Relaxed structures from a DFT study of interstitial Zn in HfZrO4 (P21)

They can include metastable forms and reference structures, such as a clean host or a free molecule. Learned potentials proposed many of the starting structures, and made any amorphous part.

A periodic cell (Hf16O64ZnZr16, charge +2), relaxed in r2SCAN:
97
Lattice="-0.0046 0 10.5321 10.0993 0 5.2652 -0.0023 10.1551 5.266" pbc="T T T"
O 2.16 0.679 1.961
Zr 1.184 2.542 2.533
Zr 3.866 0.014 2.823
O 2.912 3.26 3.339
O 0.145 1.264 3.807
O 5.239 1.295 3.875
O 0.166 6.373 3.881
O 0.194 3.821 4.064
O 2.843 0.775 4.567
O 7.877 0.767 4.556
O 2.835 5.861 4.559
Hf 3.915 2.56 5.077
Hf 6.201 0.016 5.444
Hf 1.137 5.15 5.404
O 2.207 3.336 5.883
O 7.21 3.335 5.969
O 2.201 8.265 6.037
O 9.999 1.295 6.349
O 4.857 1.293 6.479
O 4.814 6.366 6.502
O 4.825 3.827 6.67
O 2.162 0.731 7.14
O 7.243 0.785 7.149
O 2.103 5.727 7.216
O 7.184 5.804 7.203
Zr 1.154 2.569 7.435
Zr 6.214 2.579 7.72
Zr 1.171 7.587 7.809
Zr 6.208 7.634 7.768
Zr 8.882 0.001 8.059
Zr 3.845 0.052 8.07
Zr 3.831 5.103 8.078
Zr 8.908 5.101 8.059
O 2.848 3.171 8.641
O 7.933 3.267 8.582
O 2.87 8.341 8.648
O 7.913 8.352 8.632
O 0.15 1.332 8.999
O 5.224 1.304 9.148
O 0.154 6.349 9.183
O 5.203 6.367 9.156
O 5.27 3.86 9.308
O 0.168 8.877 9.349
O 0.195 3.826 9.395
O 5.228 8.904 9.355
O 7.873 0.747 9.813
O 2.82 5.836 9.836
O 7.892 5.842 9.836
O 2.802 0.803 9.91
Zn 1.485 2.365 9.985
Hf 8.871 2.558 10.319
Hf 4.091 2.593 10.412
Hf 3.863 7.629 10.385
Hf 8.883 7.623 10.383
Hf 6.228 5.133 10.717
Hf 1.179 10.126 10.658
Hf 1.13 5.195 10.76
O 7.215 3.291 11.213
O 2.327 3.377 11.321
O 2.177 8.349 11.257
O 7.235 8.396 11.267
O 9.918 1.285 11.626
O 4.883 1.287 11.756
O 4.841 6.376 11.76
O 9.88 6.374 11.762
O 4.899 3.846 11.943
O 9.849 3.848 11.871
O 4.837 8.922 11.96
O 9.918 8.874 11.986
O 7.228 0.746 12.445
O 2.142 5.846 12.478
O 7.204 5.82 12.462
Zr 6.247 2.568 13.016
Zr 1.165 7.668 13.036
Zr 6.204 7.655 13.018
Zr 8.898 0.012 13.318
Zr 3.847 5.107 13.344
Zr 8.889 5.111 13.346
O 7.947 3.276 13.874
O 7.908 8.357 13.905
O 2.832 8.43 13.952
O 5.21 6.383 14.42
O 5.253 3.846 14.595
O 0.148 8.9 14.632
O 5.226 8.924 14.599
O 7.87 5.846 15.105
Hf 8.8 2.535 15.641
Hf 3.896 7.631 15.636
Hf 8.884 7.643 15.652
Hf 6.187 5.129 15.985
Hf 6.231 10.151 15.984
Hf 1.203 9.962 16.054
O 7.225 8.376 16.529
O 9.86 6.395 17.039
O 9.957 3.831 17.224
O 4.846 8.902 17.211
O 9.906 8.915 17.218

A periodic cell (Hf16O64ZnZr16), relaxed in r2SCAN:
97
Lattice="-0.0046 0 10.5321 10.0993 0 5.2652 -0.0023 10.1551 5.266" pbc="T T T"
O 2.107 0.586 2.012
Zr 1.168 2.443 2.41
O 2.887 3.166 3.343
O 0.18 1.258 3.87
O 5.235 1.255 3.894
O 0.179 6.368 3.876
O 0.192 3.821 4.046
O 2.841 5.778 4.536
O 2.865 0.712 4.593
O 7.847 0.746 4.566
Hf 3.891 2.518 5.09
Hf 1.15 5.096 5.401
O 2.205 3.28 5.958
O 7.248 3.264 5.969
O 2.194 8.302 5.979
O 4.825 1.268 6.494
O 4.829 6.328 6.468
O 9.645 1.149 6.577
O 4.843 3.791 6.691
O 7.109 0.649 7.238
O 2.134 0.692 7.181
O 2.143 5.738 7.186
O 7.185 5.756 7.199
Zr 1.143 2.529 7.559
Zr 6.248 2.529 7.711
Zr 1.197 7.611 7.739
Zr 6.216 7.598 7.746
Zr 3.848 0.027 8.107
Zr 3.851 5.083 8.072
Zr 8.925 5.087 8.058
Zr 3.872 10.137 8.091
O 7.954 3.227 8.582
O 2.892 8.326 8.62
O 7.928 8.298 8.621
O 2.848 3.123 8.727
O 0.106 1.263 9.044
O 5.214 6.338 9.125
O 5.279 1.286 9.184
O 0.16 6.365 9.158
O 0.287 3.834 9.333
O 5.284 3.835 9.327
O 0.166 8.875 9.334
O 5.237 8.874 9.342
O 7.918 5.803 9.833
O 2.806 5.9 9.768
O 2.924 0.668 9.887
O 7.892 0.713 9.855
Zn 1.538 2.491 10.275
Hf 8.926 2.54 10.325
Hf 4.127 2.566 10.425
Hf 3.863 7.623 10.376
Hf 8.919 7.617 10.389
Hf 6.27 5.084 10.728
Hf 1.163 10.139 10.672
Hf 6.199 10.136 10.732
Hf 1.173 5.262 10.761
O 7.274 3.248 11.23
O 2.158 8.348 11.222
O 7.226 8.335 11.24
O 2.598 3.757 11.383
O 9.898 1.278 11.692
O 4.84 6.308 11.704
O 9.901 6.336 11.745
O 4.868 1.254 11.786
O 9.888 3.819 11.893
O 4.824 8.866 11.948
O 5.032 3.784 11.989
O 9.91 8.836 11.961
O 7.195 0.688 12.461
O 7.229 5.786 12.459
O 2.134 5.954 12.482
Zr 6.179 7.598 13.011
Zr 1.15 7.707 13.041
Zr 6.302 2.519 13.072
Zr 3.77 4.985 13.244
Zr 8.922 5.096 13.345
Zr 8.864 10.123 13.366
O 7.997 3.257 13.898
O 7.897 8.274 13.889
O 2.868 8.36 13.896
O 5.191 6.309 14.365
O 5.239 3.784 14.617
O 0.157 8.908 14.628
O 5.237 8.872 14.601
O 7.885 5.799 15.111
Hf 3.853 7.587 15.606
Hf 8.888 7.624 15.628
Hf 8.93 2.495 15.668
Hf 6.195 5.068 15.962
Hf 6.214 10.118 15.985
Hf 1.128 10.15 16.051
O 7.229 8.34 16.517
O 9.849 6.4 17.041
O 9.967 3.841 17.173
O 4.855 8.865 17.208
O 9.886 8.916 17.194
Zr 8.874 10.134 18.593

A periodic cell (Hf16O64ZnZr16, charge -2), relaxed in r2SCAN:
97
Lattice="-0.0046 0 10.5321 10.0993 0 5.2652 -0.0023 10.1551 5.266" pbc="T T T"
O 1.932 0.367 2.025
Zr 1.129 2.485 2.441
Zr 3.869 0.042 2.82
O 2.548 3.802 3.543
O 0.205 6.315 3.806
O 0.197 1.264 3.924
O 5.497 1.171 4.03
O 0.071 3.804 4.092
O 2.898 0.705 4.628
O 8.01 0.68 4.61
Hf 3.951 2.495 5.045
Hf 1.289 4.975 5.329
Hf 1.177 0.012 5.441
O 2.19 8.32 5.931
O 2.235 3.207 5.975
O 7.248 3.267 5.962
O 4.863 1.281 6.493
O 9.864 1.263 6.476
O 4.864 6.38 6.478
O 4.892 3.833 6.668
O 2.141 0.683 7.224
O 7.223 0.682 7.217
O 2.166 5.733 7.163
O 7.205 5.783 7.211
Zr 1.181 2.552 7.728
Zr 6.221 2.552 7.733
Zr 1.207 7.619 7.686
Zr 6.235 7.635 7.756
Zr 3.881 0.02 8.045
Zr 8.972 0.01 8.065
Zr 3.879 5.089 8.051
Zr 8.917 5.061 8.055
O 2.912 3.231 8.568
O 7.91 3.227 8.616
O 2.905 8.263 8.604
O 7.966 8.302 8.602
O 0.221 1.281 9.148
O 5.224 1.285 9.101
O 5.245 6.342 9.136
O 0.183 6.362 9.093
O 0.19 3.837 9.275
O 5.248 3.817 9.334
O 0.21 8.883 9.327
O 5.244 8.863 9.336
O 7.923 0.742 9.822
O 2.862 5.807 9.807
O 7.885 5.796 9.834
O 2.863 0.701 9.882
Hf 3.833 2.516 10.312
Hf 3.872 7.614 10.347
Hf 8.96 7.564 10.349
Hf 8.899 2.545 10.39
Hf 1.174 5.09 10.68
Hf 6.216 5.069 10.713
Hf 6.278 10.132 10.738
O 2.055 3.301 11.074
O 7.27 8.294 11.216
O 2.215 8.386 11.22
O 7.222 3.299 11.259
O 4.994 1.256 11.647
O 9.956 6.298 11.666
O 4.883 6.382 11.74
O 9.906 1.273 11.754
O 4.728 3.839 11.931
O 9.934 3.79 11.918
O 9.862 8.831 11.898
O 4.892 8.899 11.935
O 2.214 5.904 12.376
O 7.274 0.676 12.46
O 7.213 5.792 12.466
Zn 3.59 2.533 12.962
Zr 6.213 2.489 13.044
Zr 1.201 7.641 12.986
Zr 6.276 7.652 12.985
Zr 8.94 5.068 13.298
Zr 8.948 0.004 13.357
Zr 3.871 5.292 13.406
O 7.945 3.263 13.906
O 2.938 8.341 13.851
O 7.959 8.342 13.882
O 5.293 6.438 14.443
O 5.248 3.907 14.619
O 0.221 8.857 14.586
O 5.28 8.939 14.577
O 7.926 5.818 15.102
O 2.873 6.016 15.133
Hf 8.931 2.56 15.614
Hf 8.946 7.608 15.618
Hf 3.921 7.711 15.658
Hf 6.243 5.105 15.98
Hf 1.152 10.122 15.988
Hf 6.283 10.14 15.954
O 7.258 8.324 16.495
O 9.906 6.361 16.991
O 9.865 3.831 17.152
O 4.883 8.913 17.206
O 9.928 8.891 17.189

A periodic cell (Hf16O64ZnZr16, charge -1, atomic moments summing to 0.8 μB), relaxed in r2SCAN:
97
Lattice="-0.0046 0 10.5321 10.0993 0 5.2652 -0.0023 10.1551 5.266" pbc="T T T"
O 2.021 0.514 1.972
Zr 1.033 2.491 2.519
Zr 3.887 0.044 2.84
O 2.525 3.825 3.568
O 0.209 6.309 3.814
O 0.175 1.227 3.944
O 5.454 1.184 3.992
O 0.054 3.795 4.117
O 2.883 0.699 4.632
O 7.985 0.692 4.597
Hf 3.911 2.488 5.051
Hf 1.286 4.98 5.334
O 7.248 3.271 5.942
O 2.225 3.202 5.987
O 2.209 8.361 5.957
O 4.854 1.282 6.467
O 9.847 1.254 6.49
O 4.868 6.382 6.477
O 4.879 3.83 6.647
O 2.133 0.68 7.216
O 7.208 0.677 7.206
O 2.171 5.737 7.159
O 7.204 5.777 7.192
Zr 1.173 2.537 7.732
Zr 6.237 2.554 7.699
Zr 1.206 7.604 7.697
Zr 6.243 7.635 7.752
Zr 3.872 0.009 8.027
Zr 3.887 5.107 8.035
Zr 8.908 5.064 8.062
O 2.907 3.247 8.576
O 7.918 3.218 8.6
O 2.896 8.278 8.611
O 7.968 8.303 8.605
O 5.231 1.289 9.07
O 0.203 6.334 9.112
O 5.247 6.347 9.138
O 0.21 1.27 9.153
O 0.222 3.805 9.318
O 5.275 3.827 9.296
O 0.209 8.865 9.328
O 5.248 8.863 9.34
O 2.868 0.724 9.832
O 7.903 0.736 9.821
O 2.873 5.788 9.815
O 7.891 5.805 9.824
Hf 3.904 2.531 10.217
Hf 3.869 7.615 10.349
Hf 8.88 2.53 10.402
Hf 8.972 7.575 10.356
Hf 1.197 5.064 10.708
Hf 6.221 5.091 10.711
Hf 1.165 10.146 10.716
Hf 6.267 10.133 10.72
O 2.213 3.233 11.227
O 7.211 3.296 11.247
O 7.283 8.309 11.222
O 2.213 8.376 11.231
O 4.937 1.262 11.621
O 9.953 6.3 11.678
O 4.884 6.39 11.749
O 9.892 1.264 11.763
O 9.932 3.783 11.939
O 4.765 3.854 11.911
O 9.897 8.843 11.915
O 4.894 8.898 11.925
O 2.213 5.896 12.38
O 7.246 0.692 12.457
O 7.221 5.786 12.46
Zn 3.53 2.581 12.927
Zr 6.211 2.504 13.022
Zr 1.197 7.64 12.996
Zr 6.274 7.653 12.98
Zr 8.944 5.068 13.31
Zr 8.94 10.144 13.33
Zr 8.936 -0.001 13.356
Zr 3.864 5.312 13.416
O 7.947 3.247 13.888
O 2.941 8.33 13.852
O 7.964 8.319 13.883
O 5.301 6.431 14.447
O 5.203 3.881 14.586
O 0.224 8.862 14.593
O 5.278 8.939 14.574
O 7.929 5.798 15.1
O 2.875 6.027 15.143
Hf 8.932 2.542 15.615
Hf 8.952 7.593 15.623
Hf 3.919 7.723 15.668
Hf 6.232 5.097 15.966
Hf 1.174 10.15 15.991
Hf 6.268 10.136 15.955
O 7.263 8.328 16.493
O 9.923 6.345 16.988
O 9.901 3.827 17.161
O 4.894 8.916 17.214
O 9.921 8.88 17.194

A periodic cell (Hf16O64ZnZr16, charge +1, atomic moments summing to 0.8 μB), relaxed in r2SCAN:
97
Lattice="-0.0046 0 10.5321 10.0993 0 5.2652 -0.0023 10.1551 5.266" pbc="T T T"
O 2.133 0.646 1.98
Zr 1.182 2.474 2.457
O 2.899 3.221 3.345
O 0.178 1.251 3.869
O 5.237 1.264 3.887
O 0.175 6.353 3.872
O 0.195 3.81 4.043
O 2.838 5.823 4.549
O 2.854 0.732 4.579
O 7.864 0.747 4.569
Hf 3.903 2.528 5.081
Hf 1.145 5.106 5.395
O 2.206 3.296 5.925
O 7.235 3.28 5.971
O 2.195 8.304 6.006
O 9.731 1.162 6.533
O 4.833 1.273 6.489
O 4.825 6.34 6.485
O 4.841 3.799 6.677
O 2.144 0.704 7.166
O 7.145 0.679 7.218
O 2.131 5.73 7.194
O 7.187 5.764 7.203
Zr 1.156 2.546 7.498
Zr 6.234 2.536 7.717
Zr 1.187 7.583 7.772
Zr 6.215 7.606 7.76
Zr 3.845 0.038 8.097
Zr 3.848 5.081 8.07
Zr 8.921 5.072 8.054
Zr 3.868 10.143 8.093
O 7.955 3.221 8.577
O 2.88 8.327 8.633
O 7.923 8.315 8.628
O 2.868 3.141 8.667
O 0.165 1.273 9.085
O 5.214 6.344 9.144
O 5.259 1.283 9.173
O 0.162 6.338 9.167
O 0.27 3.802 9.344
O 5.294 3.841 9.316
O 0.166 8.863 9.347
O 5.231 8.881 9.35
O 7.891 0.719 9.847
O 7.912 5.801 9.828
O 2.821 5.856 9.8
O 2.853 0.762 9.907
Zn 1.542 2.388 10.118
Hf 8.91 2.537 10.324
Hf 4.136 2.577 10.421
Hf 3.865 7.619 10.382
Hf 8.899 7.598 10.387
Hf 6.257 5.102 10.727
Hf 1.167 10.124 10.674
Hf 6.198 10.141 10.73
Hf 1.163 5.206 10.752
O 7.25 3.254 11.225
O 2.168 8.336 11.239
O 7.225 8.345 11.249
O 2.473 3.539 11.332
O 9.9 1.271 11.694
O 4.846 6.336 11.735
O 9.897 6.334 11.746
O 4.887 1.262 11.777
O 9.875 3.82 11.877
O 4.978 3.811 11.971
O 9.908 8.825 11.982
O 4.827 8.887 11.96
O 7.213 0.692 12.466
O 7.223 5.794 12.462
O 2.15 5.879 12.473
Zr 6.285 2.53 13.049
Zr 6.194 7.624 13.018
Zr 1.164 7.669 13.037
Zr 3.827 5.047 13.312
Zr 8.911 5.088 13.341
Zr 8.875 10.135 13.357
O 7.99 3.244 13.888
O 7.903 8.295 13.9
O 2.85 8.393 13.923
O 5.204 6.337 14.396
O 5.256 3.802 14.608
O 0.15 8.883 14.636
O 5.226 8.892 14.608
O 7.887 5.796 15.109
Hf 3.869 7.608 15.63
Hf 8.889 7.614 15.639
Hf 8.872 2.502 15.665
Hf 6.195 5.087 15.977
Hf 6.231 10.119 15.99
Hf 1.123 10.058 16.072
O 7.227 8.336 16.521
O 9.863 6.373 17.035
O 9.966 3.805 17.173
O 4.853 8.875 17.216
O 9.898 8.9 17.215
Zr 8.894 10.14 18.605

A periodic cell (Hf16O64ZnZr16, charge +2), relaxed in r2SCAN:
97
Lattice="-0.0046 0 10.5321 10.0993 0 5.2652 -0.0023 10.1551 5.266" pbc="T T T"
O 2.233 0.822 1.819
Zr 1.205 2.575 2.465
Zr 3.881 0.035 2.758
O 2.875 3.266 3.4
O 0.206 1.286 3.831
O 5.233 1.282 3.833
O 0.224 6.346 3.855
O 0.182 3.814 4.057
O 2.857 0.731 4.523
O 7.918 0.752 4.526
O 2.837 5.871 4.647
Hf 3.862 2.493 5.141
Hf 6.267 0 5.396
Hf 1.139 5.082 5.451
O 2.216 3.315 5.973
O 7.289 3.274 5.985
O 2.219 8.39 5.978
O 4.888 1.234 6.429
O 9.919 1.285 6.46
O 4.852 6.338 6.467
O 4.923 3.777 6.761
O 2.186 0.723 7.133
O 7.244 0.717 7.147
O 2.137 5.786 7.197
O 7.223 5.803 7.209
Zr 1.179 2.537 7.705
Zr 6.287 2.494 7.723
Zr 1.202 7.622 7.723
Zr 6.239 7.623 7.737
Zr 8.947 0.015 8.046
Zr 3.862 5.058 8.002
Zr 8.933 5.102 8.073
O 2.876 3.194 8.572
O 7.955 8.335 8.599
O 2.897 8.377 8.591
O 7.882 3.323 8.659
O 0.194 1.266 9.111
O 5.211 1.259 9.064
O 0.148 6.368 9.122
O 5.194 6.355 9.101
O 0.165 3.811 9.313
O 0.2 8.896 9.308
O 5.278 8.918 9.286
O 5.062 3.86 9.541
O 2.83 0.609 9.74
O 2.717 5.911 9.746
O 7.898 0.779 9.779
O 7.941 5.86 9.823
Hf 3.802 2.289 10.283
Hf 8.956 7.645 10.343
Hf 3.915 7.712 10.306
Hf 8.941 2.54 10.355
Hf 0.972 5.116 10.658
Hf 6.353 5.063 10.702
Hf 1.183 10.15 10.675
Zn 3.607 4.851 11.03
O 2.244 3.337 11.157
O 7.274 3.295 11.244
O 2.238 8.373 11.231
O 7.279 8.368 11.224
O 4.901 1.269 11.691
O 9.918 1.266 11.696
O 4.849 6.35 11.679
O 9.895 6.365 11.73
O 9.91 3.815 11.924
O 4.899 8.868 11.879
O 9.938 8.9 11.914
O 4.915 3.867 12.126
O 7.241 0.725 12.423
O 2.204 5.699 12.413
O 7.208 5.811 12.456
Zr 6.251 2.534 13.022
Zr 1.22 7.616 12.986
Zr 6.254 7.634 12.988
Zr 3.872 10.103 13.238
Zr 8.903 5.091 13.318
Zr 3.886 5.097 13.617
O 2.947 8.247 13.842
O 7.915 3.279 13.891
O 7.939 8.347 13.87
O 5.296 6.372 14.458
O 0.227 8.882 14.564
O 5.265 8.905 14.565
O 5.213 3.809 14.733
O 7.926 5.819 15.114
Hf 8.918 2.518 15.608
Hf 8.915 7.652 15.615
Hf 3.91 7.674 15.658
Hf 6.264 10.149 15.944
Hf 6.273 5.079 16.014
Hf 1.136 10.142 15.959
O 7.26 8.378 16.495
O 9.879 6.378 17.017
O 9.925 3.822 17.188
O 4.881 8.894 17.18
O 9.95 8.885 17.179
Zr 8.935 10.15 18.556

A periodic cell (Hf16O64ZnZr16, charge +1, atomic moments summing to 0.8 μB), relaxed in r2SCAN:
97
Lattice="-0.0046 0 10.5321 10.0993 0 5.2652 -0.0023 10.1551 5.266" pbc="T T T"
O 2.151 0.702 1.918
Zr 1.193 2.561 2.412
O 2.897 3.231 3.311
O 0.17 1.28 3.786
O 5.188 1.274 3.879
O 0.176 6.35 3.864
O 0.228 3.834 3.99
O 2.83 0.746 4.554
O 7.904 0.743 4.589
O 2.823 5.835 4.558
Hf 3.819 2.543 5.118
Hf 6.218 0.003 5.439
Hf 1.16 5.091 5.432
O 2.151 3.292 5.957
O 7.238 3.285 5.967
O 2.225 8.344 5.977
O 4.838 1.283 6.465
O 9.889 1.273 6.454
O 4.857 6.36 6.458
O 4.843 3.821 6.664
O 2.17 0.713 7.179
O 7.186 0.719 7.181
O 2.145 5.778 7.184
O 7.202 5.817 7.163
Zr 1.209 2.519 7.744
Zr 6.193 2.551 7.705
Zr 1.2 7.635 7.725
Zr 6.223 7.639 7.725
Zr 8.926 5.132 8.012
Zr 3.875 0.007 8.071
Zr 3.869 5.108 8.063
Zr 3.838 10.139 8.063
O 7.921 3.291 8.546
O 2.89 3.26 8.597
O 2.898 8.319 8.614
O 7.921 8.304 8.643
O 5.234 1.287 9.131
O 5.246 6.354 9.135
O 0.324 1.202 9.201
O 0.203 6.384 9.153
O 0.116 3.821 9.291
O 5.252 3.817 9.322
O 0.195 8.913 9.323
O 5.242 8.896 9.33
O 2.894 0.716 9.839
O 7.892 0.757 9.774
O 2.852 5.813 9.829
O 7.909 5.787 9.823
Hf 8.945 2.547 10.106
Hf 3.857 2.545 10.326
Hf 3.886 7.616 10.369
Hf 8.912 7.598 10.373
Hf 6.235 0.048 10.712
Hf 1.154 5.08 10.675
Hf 6.226 5.087 10.691
Hf 1.186 10.137 10.686
O 7.259 3.203 11.248
O 2.165 3.266 11.18
O 2.211 8.353 11.232
O 7.257 8.38 11.246
O 9.924 1.278 11.628
O 4.81 1.297 11.748
O 4.853 6.361 11.736
O 9.902 6.357 11.752
O 9.832 3.813 11.915
O 4.802 3.851 11.897
O 4.87 8.896 11.932
O 9.934 8.88 11.926
O 2.123 5.77 12.438
O 7.208 5.824 12.419
O 7.194 0.793 12.482
Zn 8.558 2.394 12.688
Zr 5.957 2.587 13.032
Zr 1.197 7.617 13.004
Zr 6.226 7.642 13.003
Zr 3.822 5.129 13.34
Zr 8.902 10.142 13.276
Zr 8.902 5.228 13.371
O 2.91 8.314 13.869
O 7.96 8.309 13.866
O 7.68 3.478 13.974
O 5.226 6.355 14.391
O 5.14 3.836 14.618
O 0.196 8.85 14.621
O 5.271 8.907 14.604
O 7.887 5.904 15.107
Hf 8.908 2.514 15.629
Hf 3.896 7.637 15.627
Hf 8.93 7.675 15.65
Hf 6.228 5.075 15.95
Hf 1.19 10.149 15.974
O 7.28 8.447 16.531
O 9.894 6.365 16.989
O 9.896 3.821 17.162
O 4.871 8.908 17.192
O 9.948 8.887 17.212
Zr 8.959 10.089 18.665

A periodic cell (Hf16O64ZnZr16), relaxed in r2SCAN:
97
Lattice="-0.0046 0 10.5321 10.0993 0 5.2652 -0.0023 10.1551 5.266" pbc="T T T"
O 2.037 0.618 1.963
Zr 0.988 2.509 2.528
Zr 3.893 0.055 2.837
O 2.494 3.801 3.551
O 0.206 6.303 3.821
O 0.16 1.24 3.909
O 5.447 1.197 3.966
O 0.051 3.778 4.113
O 2.87 0.697 4.623
O 7.982 0.7 4.591
Hf 3.889 2.478 5.043
Hf 1.283 4.976 5.339
O 7.252 3.275 5.934
O 2.222 3.203 5.989
O 2.226 8.397 5.974
O 4.849 1.28 6.451
O 9.847 1.277 6.504
O 4.866 6.384 6.48
O 4.876 3.829 6.643
O 2.133 0.679 7.211
O 7.204 0.677 7.198
O 2.172 5.745 7.156
O 7.199 5.778 7.185
Zr 1.168 2.529 7.73
Zr 6.237 2.552 7.687
Zr 1.209 7.602 7.703
Zr 6.24 7.637 7.753
Zr 3.889 5.11 8.032
Zr 8.889 5.077 8.076
O 7.924 3.211 8.594
O 2.888 3.259 8.595
O 2.889 8.294 8.616
O 7.968 8.305 8.609
O 5.23 1.282 9.057
O 0.216 6.33 9.124
O 5.244 6.347 9.142
O 0.207 1.264 9.154
O 5.277 3.823 9.295
O 0.203 8.868 9.331
O 5.247 8.869 9.336
O 0.228 3.795 9.351
O 2.867 0.722 9.814
O 7.905 0.727 9.821
O 2.87 5.785 9.822
O 7.889 5.806 9.826
Hf 3.917 2.508 10.18
Hf 3.869 7.62 10.347
Hf 8.869 2.521 10.409
Hf 8.974 7.581 10.36
Hf 1.179 0.004 10.724
Hf 1.192 5.081 10.707
Hf 6.217 5.096 10.712
Hf 1.163 10.133 10.717
Hf 6.264 10.136 10.708
O 7.213 3.294 11.245
O 7.292 8.32 11.23
O 2.214 8.374 11.237
O 2.262 3.169 11.327
O 4.939 1.274 11.62
O 9.95 6.308 11.688
O 9.895 1.257 11.752
O 4.88 6.39 11.753
O 9.93 3.784 11.948
O 4.812 3.857 11.948
O 4.898 8.896 11.915
O 9.916 8.861 11.92
O 2.204 5.877 12.383
O 7.25 0.707 12.453
O 7.226 5.785 12.456
Zn 3.546 2.606 12.864
Zr 6.254 2.515 13.026
Zr 1.195 7.633 13.001
Zr 6.271 7.651 12.979
Zr 8.951 5.083 13.31
Zr 3.868 10.148 13.279
Zr 8.914 10.122 13.329
Zr 3.864 5.325 13.415
O 2.947 8.308 13.848
O 7.958 3.24 13.871
O 7.965 8.303 13.883
O 5.305 6.422 14.45
O 5.177 3.859 14.567
O 0.23 8.862 14.599
O 5.277 8.934 14.573
O 7.931 5.787 15.099
O 2.876 6.013 15.145
Hf 8.924 2.533 15.61
Hf 8.946 7.591 15.63
Hf 3.92 7.723 15.672
Hf 6.226 5.093 15.964
Hf 6.266 10.131 15.956
O 7.265 8.333 16.498
O 9.922 6.334 16.988
O 9.919 3.814 17.199
O 4.898 8.923 17.214
O 9.922 8.871 17.199
Zr 8.936 10.145 18.618

A periodic cell (Hf16O64ZnZr16), relaxed in r2SCAN:
97
Lattice="-0.0046 0 10.5321 10.0993 0 5.2652 -0.0023 10.1551 5.266" pbc="T T T"
O 2.092 0.734 1.945
Zr 0.91 2.565 2.501
Zr 3.925 0.024 2.844
O 2.495 3.701 3.488
O 0.188 6.321 3.822
O 0.151 1.254 3.891
O 5.47 1.166 3.98
O 0.035 3.806 4.105
O 2.868 0.696 4.607
O 7.988 0.675 4.593
O 2.853 5.975 4.586
Hf 3.883 2.47 5.029
Hf 1.242 4.999 5.358
O 7.222 3.261 5.916
O 2.212 3.226 5.97
O 2.228 8.425 5.984
O 4.838 1.272 6.451
O 9.842 1.283 6.489
O 4.847 6.373 6.462
O 4.86 3.824 6.632
O 2.158 5.764 7.149
O 2.128 0.689 7.194
O 7.198 0.681 7.195
O 7.174 5.765 7.176
Zr 1.161 2.533 7.715
Zr 6.223 2.554 7.68
Zr 1.194 7.605 7.706
Zr 6.238 7.621 7.743
Zr 3.877 5.104 8.017
Zr 8.864 5.101 8.073
O 7.92 3.211 8.58
O 2.875 3.267 8.584
O 2.874 8.305 8.616
O 7.967 8.294 8.598
O 5.218 1.281 9.047
O 0.199 1.272 9.138
O 0.191 6.333 9.114
O 5.223 6.34 9.128
O 0.204 3.799 9.333
O 5.268 3.822 9.274
O 5.247 8.848 9.337
O 0.194 8.875 9.325
O 2.853 0.734 9.796
O 7.899 0.728 9.818
O 2.848 5.791 9.81
O 7.871 5.817 9.821
Hf 3.906 2.523 10.176
Hf 3.854 7.61 10.345
Hf 8.851 2.527 10.401
Hf 8.968 7.598 10.353
Hf 1.181 0.031 10.722
Hf 1.175 5.079 10.691
Hf 6.2 5.09 10.699
Hf 1.158 10.142 10.705
Hf 6.262 10.124 10.718
O 7.193 3.293 11.234
O 7.286 8.313 11.234
O 2.204 8.375 11.232
O 2.222 3.184 11.302
O 4.939 1.251 11.589
O 9.888 1.265 11.736
O 9.931 6.317 11.686
O 4.859 6.377 11.743
O 4.769 3.845 11.897
O 9.913 3.79 11.937
O 4.888 8.885 11.916
O 9.921 8.876 11.924
O 7.237 0.693 12.446
O 2.178 5.863 12.383
O 7.2 5.775 12.45
Zn 3.514 2.507 12.855
Zr 6.188 2.495 13.007
Zr 1.182 7.637 12.996
Zr 6.254 7.636 12.98
Zr 8.919 5.072 13.31
Zr 8.904 10.129 13.324
Zr 3.858 10.151 13.276
Zr 3.846 5.281 13.381
O 2.924 8.311 13.849
O 7.927 3.232 13.861
O 7.948 8.312 13.879
O 5.27 6.405 14.427
O 5.167 3.854 14.555
O 0.228 8.877 14.6
O 5.257 8.921 14.572
O 7.907 5.791 15.091
Hf 8.892 2.53 15.584
Hf 8.937 7.592 15.623
Hf 3.896 7.702 15.655
Hf 6.202 5.083 15.946
Hf 6.264 10.117 15.94
O 7.258 8.322 16.492
O 9.906 6.343 16.982
O 9.858 3.836 17.17
O 4.897 8.9 17.207
O 9.915 8.879 17.191
Zr 8.927 10.148 18.607
